Relaxed structures from a DFT study of Au on Si's site next to interstitial Si in Si (Fd-3m)

They can include metastable forms, forms that only their symmetry keeps from distorting, and reference structures, such as a clean host or a free molecule. Many lattices were held, and may come from another functional. Learned potentials proposed many of the starting structures, and made any amorphous part.

A supercell with the defect (1 Au and 216 Si atoms, charge -1), relaxed in r2SCAN:
217
Lattice="16.3327 0 0 0 0 16.3327 0 -16.3327 0" pbc="T T T"
Si 0.675 -15.654 0.681
Si 6.129 -15.656 0.685
Si 11.572 -15.659 0.678
Si 3.399 -12.926 0.685
Si 8.844 -12.938 0.684
Si 14.29 -12.933 0.68
Si 0.677 -10.207 0.683
Si 6.117 -10.21 0.684
Si 11.563 -10.22 0.687
Si 3.396 -7.483 0.678
Si 8.835 -7.492 0.687
Si 14.283 -7.544 0.739
Si 0.666 -4.77 0.666
Si 6.122 -4.765 0.68
Si 11.511 -4.772 0.739
Si 14.285 -2.056 0.666
Si 3.401 -2.048 0.681
Si 8.848 -2.045 0.683
Si 4.764 -14.291 2.038
Si 10.209 -14.298 2.04
Si 15.653 -14.289 2.042
Si 2.042 -11.565 2.041
Si 7.484 -11.571 2.041
Si 12.927 -11.578 2.046
Si 10.205 -8.85 2.045
Si 4.757 -8.846 2.04
Si 2.033 -6.12 2.034
Si 7.477 -6.128 2.046
Si 4.766 -3.402 2.042
Si 15.65 -3.405 2.036
Si 2.04 -0.682 2.037
Si 7.49 -0.681 2.041
Si 12.935 -0.69 2.034
Si 15.648 -8.884 2.078
Si 12.92 -6.135 2.054
Si 10.171 -3.407 2.078
Si 3.402 -15.653 3.398
Si 8.847 -15.656 3.402
Si 14.289 -15.655 3.398
Si 0.679 -12.927 3.401
Si 6.123 -12.932 3.403
Si 11.566 -12.938 3.405
Si 3.399 -10.208 3.402
Si 8.844 -10.211 3.406
Si 14.285 -10.229 3.423
Si 0.677 -7.489 3.402
Si 6.117 -7.489 3.405
Si 11.562 -7.492 3.415
Si 3.4 -4.766 3.398
Si 8.826 -4.77 3.423
Si 14.288 -4.766 3.402
Si 0.678 -2.044 3.399
Si 6.128 -2.043 3.401
Si 11.566 -2.045 3.402
Si 2.044 -14.287 4.756
Si 7.488 -14.291 4.762
Si 12.93 -14.295 4.763
Si 4.764 -11.567 4.762
Si 10.208 -11.571 4.765
Si 15.652 -11.573 4.767
Si 12.927 -8.852 4.772
Si 2.042 -8.847 4.76
Si 7.484 -8.847 4.765
Si 4.76 -6.125 4.763
Si 10.203 -6.128 4.772
Si 15.652 -6.125 4.763
Si 2.043 -3.402 4.76
Si 7.482 -3.403 4.767
Si 12.93 -3.403 4.763
Si 4.768 -0.678 4.756
Si 10.208 -0.681 4.76
Si 15.653 -0.679 4.76
Si 6.126 -15.652 6.123
Si 11.564 -15.656 6.121
Si 0.68 -15.644 6.116
Si 3.402 -12.929 6.123
Si 8.847 -12.932 6.126
Si 14.289 -12.921 6.115
Si 0.679 -10.207 6.121
Si 6.123 -10.208 6.126
Si 11.566 -10.211 6.132
Si 3.399 -7.491 6.121
Si 8.844 -7.489 6.132
Si 14.29 -7.486 6.127
Si 0.684 -4.766 6.122
Si 6.134 -4.766 6.115
Si 11.569 -4.765 6.127
Si 3.411 -2.042 6.116
Si 8.848 -2.043 6.121
Si 14.289 -2.038 6.122
Si 4.766 -14.289 7.483
Si 10.211 -14.291 7.486
Si 15.654 -14.265 7.46
Si 2.044 -11.562 7.481
Si 7.488 -11.567 7.486
Si 12.93 -11.569 7.489
Si 4.764 -8.844 7.486
Si 10.209 -8.846 7.492
Si 15.653 -8.848 7.484
Si 2.044 -6.132 7.479
Si 7.486 -6.125 7.489
Si 12.934 -6.121 7.49
Si 4.79 -3.401 7.46
Si 10.207 -3.402 7.484
Si 15.659 -3.396 7.475
Si 2.05 -0.672 7.465
Si 7.493 -0.678 7.482
Si 12.923 -0.678 7.479
Si 8.852 -15.653 8.848
Si 3.405 -15.649 8.844
Si 14.271 -15.6 8.795
Si 0.68 -12.921 8.838
Si 6.126 -12.928 8.847
Si 3.402 -10.203 8.847
Si 14.289 -10.204 8.85
Si 0.675 -7.486 8.848
Si 3.454 -4.783 8.795
Si 8.851 -4.766 8.849
Si 14.299 -4.756 8.844
Si 0.692 -2.03 8.823
Si 6.134 -2.042 8.838
Si 11.569 -2.048 8.848
Si 11.564 -12.926 8.85
Si 8.847 -10.208 8.851
Si 6.129 -7.49 8.85
Si 11.572 -7.483 8.854
Si 2.05 -14.271 10.2
Si 7.493 -14.287 10.206
Si 12.923 -14.285 10.205
Si 4.768 -11.562 10.206
Si 10.208 -11.565 10.208
Si 15.653 -11.565 10.206
Si 2.04 -8.843 10.209
Si 7.49 -8.846 10.208
Si 12.935 -8.84 10.217
Si 4.77 -6.132 10.205
Si 10.215 -6.12 10.217
Si 15.656 -6.118 10.207
Si 2.096 -3.421 10.153
Si 7.49 -3.402 10.206
Si 12.938 -3.399 10.207
Si 4.784 -0.672 10.2
Si 10.212 -0.682 10.209
Si 15.633 -0.626 10.153
Si 0.72 -4.778 11.53
Si 14.278 -2.003 11.53
Si 11.569 -15.654 11.575
Si 0.692 -15.629 11.558
Si 6.134 -15.644 11.569
Si 3.411 -12.921 11.569
Si 8.848 -12.927 11.571
Si 14.289 -12.927 11.565
Si 0.678 -10.204 11.572
Si 6.128 -10.207 11.571
Si 11.566 -10.207 11.572
Si 3.401 -7.486 11.575
Si 8.847 -7.489 11.572
Si 14.285 -7.472 11.584
Si 6.128 -4.766 11.565
Si 11.583 -4.77 11.584
Si 3.426 -2.03 11.558
Si 8.851 -2.044 11.572
Si 0.429 -2.293 11.821
Si 4.79 -14.265 12.928
Si 10.207 -14.289 12.929
Si 15.659 -14.28 12.923
Si 2.043 -11.565 12.929
Si 7.482 -11.573 12.93
Si 12.93 -11.569 12.93
Si 10.171 -8.884 12.935
Si 4.766 -8.848 12.929
Si 15.65 -8.841 12.932
Si 2.043 -6.118 12.926
Si 7.486 -6.125 12.93
Si 4.775 -3.396 12.923
Si 10.214 -3.405 12.932
Si 7.49 -0.679 12.929
Si 12.938 -0.68 12.926
Si 2.097 -0.625 12.949
Si 12.86 -6.195 12.966
Au 15.418 -3.64 13.164
Si 8.851 -15.655 14.294
Si 3.455 -15.6 14.311
Si 14.299 -15.649 14.283
Si 0.684 -12.927 14.293
Si 6.134 -12.921 14.293
Si 11.569 -12.933 14.292
Si 3.4 -10.204 14.294
Si 8.826 -10.229 14.298
Si 14.288 -10.207 14.294
Si 0.666 -7.472 14.297
Si 6.122 -7.485 14.292
Si 11.511 -7.544 14.299
Si 3.406 -4.756 14.283
Si 8.848 -4.766 14.294
Si 11.583 -2.056 14.297
Si 0.72 -2.003 14.305
Si 6.128 -2.038 14.293
Si 14.093 -4.961 14.489
Si 12.934 -14.295 15.648
Si 2.032 -8.84 15.647
Si 4.76 -6.121 15.648
Si 2.043 -3.399 15.645
Si 10.215 -0.69 15.647
Si 15.656 -0.68 15.645
Si 2.044 -14.284 15.659
Si 7.486 -14.295 15.652
Si 4.76 -11.569 15.652
Si 10.203 -11.578 15.655
Si 15.652 -11.568 15.652
Si 7.477 -8.852 15.655
Si 12.92 -8.859 15.662
Si 15.616 -6.195 15.723
Si 10.196 -6.135 15.662
Si 7.487 -3.403 15.653
Si 12.86 -3.439 15.723
Si 4.77 -0.678 15.659
